Relaxed structures: P63/mmc Ti2AlC(0001) on P4/nmm NaMgAs(001)

12 cells of Ti2AlC(0001) on 5 of NaMgAs(001), with [11-20] along [110]; the film is strained by +1.1% and −2.7% in the plane and +0.5% along its normal. The learned potential PET-MAD placed the film on the substrate, for up to three pairs of terminations. DFT then relaxed up to 6 Å on each side of the interface, with the rest of the substrate held and the rest of the film rigid, and the same atoms of each slab alone.

The interface (24 Al, 30 As, 24 C, 30 Mg, 30 Na and 48 Ti atoms), relaxed in r2SCAN+rVV10:
186
Lattice="4.3654 4.3654 0 -13.0961 8.7307 0 0 0 46.08" pbc="T T F"
Na -0.007 2.186 6.849
Na -8.737 6.552 6.849
Na -4.372 6.552 6.849
Na -0.007 6.552 6.849
Na -8.737 10.917 6.849
As -2.193 4.369 7.77
As 2.172 4.369 7.77
As -10.924 8.734 7.77
As -6.559 8.734 7.77
As -2.193 8.734 7.77
Mg -2.192 2.184 9.329
Mg 2.173 2.184 9.329
Mg -4.378 4.365 9.328
Mg -0.012 4.365 9.328
Mg 4.353 4.365 9.328
Mg -6.558 6.549 9.329
Mg -2.192 6.549 9.329
Mg -8.743 8.73 9.328
Mg -4.378 8.73 9.328
Mg -6.558 10.915 9.329
As -0.008 2.185 10.857
As -8.738 6.55 10.857
As -4.373 6.55 10.857
As -0.008 6.55 10.857
As -8.738 10.916 10.857
Na -6.548 4.365 11.872
Na -2.183 4.365 11.872
Na 2.183 4.365 11.872
Na -10.913 8.731 11.872
Na -6.548 8.731 11.872
Na 0 2.183 13.781
Na -8.731 6.548 13.781
Na -4.365 6.548 13.781
Na 0 6.548 13.781
Na -8.731 10.913 13.781
As -6.548 4.365 14.826
As -2.183 4.365 14.826
As 2.183 4.365 14.826
As -10.913 8.731 14.826
As -6.548 8.731 14.826
Mg 0 0 16.368
Mg -2.183 2.183 16.368
Mg 2.183 2.183 16.368
Mg -4.365 4.365 16.368
Mg 0 4.365 16.368
Mg -6.548 6.548 16.368
Mg -2.183 6.548 16.368
Mg -8.731 8.731 16.368
Mg -4.365 8.731 16.368
Mg -6.548 10.913 16.368
As 0 2.183 17.911
As -8.731 6.548 17.911
As -4.365 6.548 17.911
As 0 6.548 17.911
As -8.731 10.913 17.911
Na -6.548 4.365 18.956
Na -2.183 4.365 18.956
Na 2.183 4.365 18.956
Na -10.913 8.731 18.956
Na -6.548 8.731 18.956
Na 0 2.183 20.865
Na -8.731 6.548 20.865
Na -4.365 6.548 20.865
Na 0 6.548 20.865
Na -8.731 10.913 20.865
As -2.172 4.358 21.934
As 2.14 4.413 21.934
As -10.926 8.748 21.905
As -2.164 8.714 21.909
As -6.526 8.716 21.955
Mg -0.017 0.026 23.4
Mg 2.163 2.208 23.389
Mg -4.361 4.362 23.405
Mg -2.179 6.548 23.412
Mg -8.733 8.715 23.418
Mg -6.523 10.922 23.43
Mg -2.185 2.196 23.496
Mg -0.016 4.37 23.494
Mg -6.563 6.528 23.455
Mg -4.342 8.75 23.465
As -8.745 10.944 24.974
As -4.33 6.525 25.064
As -0.035 2.208 25.235
As -0.023 6.565 25.231
As -8.707 6.509 25.301
Na -6.473 4.319 25.466
Na 2.203 4.325 25.495
Na -2.238 4.411 25.464
Na -6.58 8.739 25.505
Na -10.935 8.803 25.485
Ti -0.516 0.488 27.939
Ti 1.617 2.619 27.937
Ti -1.256 3.356 27.941
Ti -4.211 4.12 27.879
Ti 0.902 5.569 27.915
Ti -2.015 6.318 27.881
Ti -4.953 7.053 27.877
Ti -8.557 10.649 27.865
Ti -7.143 4.88 28.037
Ti -7.878 7.771 27.985
Ti -5.665 9.981 27.997
Ti -10.731 8.47 28.11
C -2.981 2.901 29.019
C 2.118 4.35 29.049
C -0.797 5.084 29.017
C -3.712 5.816 28.989
C -1.532 8.001 29.046
C -0.059 2.163 29.076
C -6.622 6.561 29.077
C -4.459 8.723 29.079
C -7.351 9.454 29.099
C -10.243 10.187 29.106
C -8.087 12.342 29.098
C -9.526 7.265 29.162
Ti -1.777 1.68 30.224
Ti 0.423 3.881 30.223
Ti -2.494 4.599 30.195
Ti -5.384 5.326 30.222
Ti -0.313 6.781 30.197
Ti -3.223 7.487 30.223
Ti -9.779 11.881 30.24
Ti -8.307 6.047 30.281
Ti -6.132 8.232 30.254
Ti -9.023 8.986 30.289
Ti -11.957 9.694 30.278
Ti -6.884 11.126 30.289
Al -0.533 0.453 32.521
Al 1.65 2.636 32.521
Al -1.261 3.363 32.521
Al -4.171 4.091 32.521
Al -7.081 4.818 32.521
Al 0.922 5.546 32.521
Al -1.988 6.274 32.521
Al -4.899 7.001 32.521
Al -7.809 7.729 32.521
Al -10.719 8.456 32.521
Al -5.626 9.911 32.521
Al -8.536 10.639 32.521
Ti -1.752 1.674 34.776
Ti 0.431 3.857 34.776
Ti -2.479 4.584 34.776
Ti -5.39 5.312 34.776
Ti -8.3 6.039 34.776
Ti -0.297 6.767 34.776
Ti -3.207 7.494 34.776
Ti -6.117 8.222 34.776
Ti -9.027 8.95 34.776
Ti -11.938 9.677 34.776
Ti -6.845 11.132 34.776
Ti -9.755 11.86 34.776
C -0.056 2.163 35.929
C -2.967 2.891 35.929
C 2.126 4.346 35.929
C -0.784 5.073 35.929
C -3.694 5.801 35.929
C -6.605 6.528 35.929
C -9.515 7.256 35.929
C -1.512 7.984 35.929
C -4.422 8.711 35.929
C -7.332 9.439 35.929
C -10.242 10.166 35.929
C -8.06 12.349 35.929
Ti -0.545 0.47 37.096
Ti 1.637 2.652 37.096
Ti -1.273 3.38 37.096
Ti -4.183 4.107 37.096
Ti -7.093 4.835 37.096
Ti 0.91 5.563 37.096
Ti -2.001 6.29 37.096
Ti -4.911 7.018 37.096
Ti -7.821 7.745 37.096
Ti -10.731 8.473 37.096
Ti -5.638 9.928 37.096
Ti -8.549 10.655 37.096
Al -1.766 1.696 39.338
Al 0.416 3.879 39.338
Al -2.494 4.607 39.338
Al -5.404 5.334 39.338
Al -8.314 6.062 39.338
Al -0.311 6.789 39.338
Al -3.221 7.517 39.338
Al -6.132 8.245 39.338
Al -9.042 8.972 39.338
Al -11.952 9.7 39.338
Al -6.859 11.155 39.338
Al -9.769 11.882 39.338

The strained slab of P63/mmc Ti2AlC(0001) alone (24 Al, 24 C and 48 Ti atoms), relaxed in r2SCAN+rVV10:
96
Lattice="4.3654 4.3654 0 -13.0961 8.7307 0 0 0 25.6" pbc="T T F"
Ti -0.576 0.497 7.099
Ti 1.607 2.68 7.099
Ti -1.303 3.407 7.099
Ti -4.214 4.135 7.099
Ti -7.124 4.862 7.099
Ti 0.879 5.59 7.099
Ti -2.031 6.318 7.099
Ti -4.941 7.045 7.099
Ti -7.852 7.773 7.099
Ti -10.762 8.5 7.099
Ti -5.669 9.955 7.099
Ti -8.579 10.683 7.099
C -0.086 2.19 8.23
C -2.996 2.918 8.23
C 2.097 4.373 8.23
C -0.813 5.101 8.23
C -3.724 5.828 8.23
C -6.634 6.556 8.23
C -9.544 7.283 8.23
C -1.541 8.011 8.23
C -4.451 8.738 8.23
C -7.361 9.466 8.23
C -10.272 10.194 8.23
C -8.089 12.376 8.23
Ti -1.78 1.702 9.405
Ti 0.403 3.885 9.405
Ti -2.508 4.613 9.405
Ti -5.418 5.34 9.405
Ti -8.328 6.068 9.405
Ti -0.325 6.795 9.405
Ti -3.235 7.523 9.405
Ti -6.146 8.251 9.405
Ti -9.056 8.978 9.405
Ti -11.966 9.706 9.405
Ti -6.873 11.161 9.405
Ti -9.783 11.888 9.405
Al -0.545 0.466 11.683
Al 1.638 2.649 11.683
Al -1.272 3.377 11.683
Al -4.183 4.104 11.683
Al -7.093 4.832 11.683
Al 0.91 5.559 11.683
Al -2 6.287 11.683
Al -4.91 7.014 11.683
Al -7.82 7.742 11.683
Al -10.731 8.469 11.683
Al -5.638 9.925 11.683
Al -8.548 10.652 11.683
Ti -1.764 1.687 13.938
Ti 0.419 3.87 13.938
Ti -2.491 4.597 13.938
Ti -5.401 5.325 13.938
Ti -8.312 6.053 13.938
Ti -0.308 6.78 13.938
Ti -3.219 7.508 13.938
Ti -6.129 8.235 13.938
Ti -9.039 8.963 13.938
Ti -11.949 9.69 13.938
Ti -6.856 11.145 13.938
Ti -9.767 11.873 13.938
C -0.068 2.176 15.091
C -2.978 2.904 15.091
C 2.115 4.359 15.091
C -0.796 5.087 15.091
C -3.706 5.814 15.091
C -6.616 6.542 15.091
C -9.526 7.269 15.091
C -1.523 7.997 15.091
C -4.433 8.724 15.091
C -7.344 9.452 15.091
C -10.254 10.18 15.091
C -8.071 12.362 15.091
Ti -0.557 0.483 16.259
Ti 1.626 2.666 16.259
Ti -1.285 3.393 16.259
Ti -4.195 4.121 16.259
Ti -7.105 4.848 16.259
Ti 0.898 5.576 16.259
Ti -2.012 6.303 16.259
Ti -4.922 7.031 16.259
Ti -7.833 7.758 16.259
Ti -10.743 8.486 16.259
Ti -5.65 9.941 16.259
Ti -8.56 10.669 16.259
Al -1.778 1.71 18.5
Al 0.405 3.892 18.5
Al -2.505 4.62 18.5
Al -5.416 5.348 18.5
Al -8.326 6.075 18.5
Al -0.323 6.803 18.5
Al -3.233 7.53 18.5
Al -6.143 8.258 18.5
Al -9.053 8.985 18.5
Al -11.964 9.713 18.5
Al -6.871 11.168 18.5
Al -9.781 11.896 18.5

The interface (24 Al, 30 As, 24 C, 30 Mg, 30 Na and 48 Ti atoms), relaxed in r2SCAN+rVV10:
186
Lattice="4.3654 4.3654 0 -13.0961 8.7307 0 0 0 48" pbc="T T F"
Na -0.007 2.186 7.388
Na -8.737 6.552 7.388
Na -4.372 6.552 7.388
Na -0.007 6.552 7.388
Na -8.737 10.917 7.388
As -2.193 4.369 8.308
As 2.172 4.369 8.308
As -10.924 8.734 8.308
As -6.559 8.734 8.308
As -2.193 8.734 8.308
Mg -2.192 2.184 9.868
Mg 2.173 2.184 9.868
Mg -4.378 4.365 9.866
Mg -0.012 4.365 9.866
Mg 4.353 4.365 9.866
Mg -6.558 6.549 9.868
Mg -2.192 6.549 9.868
Mg -8.743 8.73 9.866
Mg -4.378 8.73 9.866
Mg -6.558 10.915 9.868
As -0.008 2.185 11.396
As -8.738 6.55 11.396
As -4.373 6.55 11.396
As -0.008 6.55 11.396
As -8.738 10.916 11.396
Na -6.548 4.365 12.41
Na -2.183 4.365 12.41
Na 2.183 4.365 12.41
Na -10.913 8.731 12.41
Na -6.548 8.731 12.41
Na 0 2.183 14.319
Na -8.731 6.548 14.319
Na -4.365 6.548 14.319
Na 0 6.548 14.319
Na -8.731 10.913 14.319
As -6.548 4.365 15.364
As -2.183 4.365 15.364
As 2.183 4.365 15.364
As -10.913 8.731 15.364
As -6.548 8.731 15.364
Mg 0 0 16.907
Mg -2.183 2.183 16.907
Mg 2.183 2.183 16.907
Mg -4.365 4.365 16.907
Mg 0 4.365 16.907
Mg -6.548 6.548 16.907
Mg -2.183 6.548 16.907
Mg -8.731 8.731 16.907
Mg -4.365 8.731 16.907
Mg -6.548 10.913 16.907
As 0 2.183 18.449
As -8.731 6.548 18.449
As -4.365 6.548 18.449
As 0 6.548 18.449
As -8.731 10.913 18.449
Na -6.548 4.365 19.494
Na -2.183 4.365 19.494
Na 2.183 4.365 19.494
Na -10.913 8.731 19.494
Na -6.548 8.731 19.494
Na 0 2.183 21.403
Na -8.731 6.548 21.403
Na -4.365 6.548 21.403
Na 0 6.548 21.403
Na -8.731 10.913 21.403
As -2.181 4.369 22.447
As 2.17 4.368 22.426
As -10.913 8.731 22.411
As -6.549 8.73 22.41
As -2.172 8.712 22.43
Mg 0.001 0 23.945
Mg -6.545 6.547 23.943
Mg -8.731 8.729 23.934
Mg -6.548 10.913 23.934
Mg -2.178 2.176 23.963
Mg 2.179 2.177 23.953
Mg -4.367 4.368 23.975
Mg 0.003 4.358 23.977
Mg -2.188 6.548 23.988
Mg -4.369 8.725 23.951
As 0.004 2.168 25.514
As -8.728 6.543 25.487
As -4.381 6.555 25.516
As -8.734 10.915 25.492
As 0.007 6.544 25.553
Na -2.186 4.316 26.408
Na -6.566 4.414 26.449
Na -10.858 8.66 26.437
Na -6.625 8.784 26.43
Na 2.227 4.351 26.451
Al 0.099 6.668 29.159
Al -1.328 1.639 29.283
Al 0.779 3.748 29.307
Al -5.004 5.234 29.28
Al -7.895 5.955 29.254
Al -2.821 7.428 29.304
Al -5.733 8.141 29.336
Al -8.688 8.836 29.3
Al -11.544 9.61 29.333
Al -6.423 11.1 29.302
Al -9.365 11.766 29.263
Al -2.095 4.52 29.367
Ti 0.315 2.096 31.516
Ti -2.6 2.818 31.515
Ti 2.501 4.28 31.524
Ti -0.405 5.015 31.515
Ti -3.328 5.74 31.519
Ti -6.233 6.461 31.521
Ti -9.138 7.185 31.52
Ti -1.133 7.914 31.513
Ti -4.05 8.648 31.523
Ti -6.963 9.377 31.528
Ti -9.866 10.104 31.526
Ti -7.691 12.28 31.528
C -0.173 0.404 32.692
C 2.01 2.588 32.691
C -0.903 3.317 32.684
C -3.809 4.041 32.685
C -6.716 4.764 32.688
C 1.286 5.494 32.688
C -1.627 6.224 32.685
C -4.54 6.954 32.691
C -7.446 7.679 32.692
C -10.357 8.406 32.692
C -5.266 9.861 32.693
C -8.175 10.589 32.696
Ti -1.39 1.623 33.833
Ti 0.791 3.804 33.832
Ti -2.116 4.531 33.829
Ti -5.026 5.257 33.832
Ti -7.935 5.984 33.835
Ti 0.066 6.714 33.832
Ti -2.842 7.441 33.832
Ti -5.755 8.168 33.836
Ti -8.665 8.895 33.837
Ti -11.575 9.624 33.834
Ti -6.481 11.08 33.837
Ti -9.394 11.808 33.838
Al 0.287 2.127 36.123
Al -2.623 2.854 36.123
Al 2.47 4.309 36.123
Al -0.441 5.037 36.123
Al -3.351 5.764 36.123
Al -6.261 6.492 36.123
Al -9.171 7.219 36.123
Al -1.168 7.947 36.123
Al -4.078 8.675 36.123
Al -6.989 9.402 36.123
Al -9.899 10.13 36.123
Al -7.716 12.312 36.123
Ti -1.399 1.629 38.387
Ti 0.783 3.812 38.387
Ti -2.127 4.539 38.387
Ti -5.037 5.267 38.387
Ti -7.947 5.994 38.387
Ti 0.056 6.722 38.387
Ti -2.854 7.449 38.387
Ti -5.765 8.177 38.387
Ti -8.675 8.904 38.387
Ti -11.585 9.632 38.387
Ti -6.492 11.087 38.387
Ti -9.403 11.815 38.387
C -0.182 0.41 39.54
C 2.001 2.592 39.54
C -0.909 3.32 39.54
C -3.82 4.048 39.54
C -6.73 4.775 39.54
C 1.274 5.503 39.54
C -1.637 6.23 39.54
C -4.547 6.958 39.54
C -7.457 7.685 39.54
C -10.367 8.413 39.54
C -5.275 9.868 39.54
C -8.185 10.596 39.54
Ti 0.305 2.105 40.703
Ti -2.605 2.833 40.703
Ti 2.488 4.288 40.703
Ti -0.422 5.015 40.703
Ti -3.333 5.743 40.703
Ti -6.243 6.47 40.703
Ti -9.153 7.198 40.703
Ti -1.15 7.925 40.703
Ti -4.06 8.653 40.703
Ti -6.971 9.381 40.703
Ti -9.881 10.108 40.703
Ti -7.698 12.291 40.703

The strained slab of P63/mmc Ti2AlC(0001) alone (24 Al, 24 C and 48 Ti atoms), relaxed in r2SCAN+rVV10:
96
Lattice="4.3654 4.3654 0 -13.0961 8.7307 0 0 0 25.6" pbc="T T F"
Al -1.359 1.587 7.09
Al 0.824 3.77 7.089
Al -2.087 4.497 7.09
Al -4.997 5.225 7.089
Al -7.907 5.952 7.089
Al 0.096 6.68 7.089
Al -2.814 7.407 7.089
Al -5.724 8.135 7.089
Al -8.635 8.863 7.089
Al -11.545 9.59 7.089
Al -6.452 11.046 7.089
Al -9.362 11.773 7.089
Ti 0.324 2.084 9.326
Ti -2.586 2.811 9.326
Ti 2.507 4.266 9.326
Ti -0.403 4.994 9.326
Ti -3.314 5.722 9.326
Ti -6.224 6.449 9.326
Ti -9.134 7.177 9.326
Ti -1.131 7.904 9.326
Ti -4.041 8.632 9.326
Ti -6.952 9.359 9.326
Ti -9.862 10.087 9.326
Ti -7.679 12.27 9.326
C -0.163 0.389 10.492
C 2.019 2.572 10.492
C -0.891 3.3 10.491
C -3.801 4.027 10.492
C -6.712 4.755 10.491
C 1.292 5.482 10.492
C -1.618 6.21 10.491
C -4.529 6.937 10.492
C -7.439 7.665 10.492
C -10.349 8.393 10.492
C -5.256 9.848 10.492
C -8.167 10.575 10.492
Ti -1.38 1.607 11.635
Ti 0.802 3.789 11.635
Ti -2.108 4.517 11.635
Ti -5.018 5.244 11.635
Ti -7.928 5.972 11.635
Ti 0.075 6.699 11.635
Ti -2.835 7.427 11.635
Ti -5.746 8.155 11.635
Ti -8.656 8.882 11.635
Ti -11.566 9.61 11.635
Ti -6.473 11.065 11.635
Ti -9.383 11.792 11.635
Al 0.298 2.109 13.918
Al -2.612 2.837 13.918
Al 2.481 4.292 13.918
Al -0.429 5.019 13.918
Al -3.339 5.747 13.918
Al -6.25 6.474 13.918
Al -9.16 7.202 13.918
Al -1.157 7.93 13.918
Al -4.067 8.657 13.918
Al -6.977 9.385 13.918
Al -9.887 10.112 13.918
Al -7.705 12.295 13.918
Ti -1.388 1.611 16.183
Ti 0.795 3.794 16.183
Ti -2.116 4.522 16.183
Ti -5.026 5.249 16.183
Ti -7.936 5.977 16.183
Ti 0.067 6.704 16.183
Ti -2.843 7.432 16.183
Ti -5.753 8.159 16.183
Ti -8.664 8.887 16.183
Ti -11.574 9.615 16.183
Ti -6.481 11.07 16.183
Ti -9.391 11.797 16.183
C -0.17 0.392 17.336
C 2.012 2.575 17.336
C -0.898 3.303 17.336
C -3.808 4.03 17.336
C -6.718 4.758 17.336
C 1.285 5.485 17.336
C -1.625 6.213 17.336
C -4.536 6.94 17.336
C -7.446 7.668 17.336
C -10.356 8.396 17.336
C -5.263 9.851 17.336
C -8.173 10.578 17.336
Ti 0.316 2.088 18.499
Ti -2.594 2.815 18.499
Ti 2.499 4.27 18.499
Ti -0.411 4.998 18.499
Ti -3.321 5.725 18.499
Ti -6.232 6.453 18.499
Ti -9.142 7.18 18.499
Ti -1.139 7.908 18.499
Ti -4.049 8.636 18.499
Ti -6.959 9.363 18.499
Ti -9.869 10.091 18.499
Ti -7.687 12.273 18.499
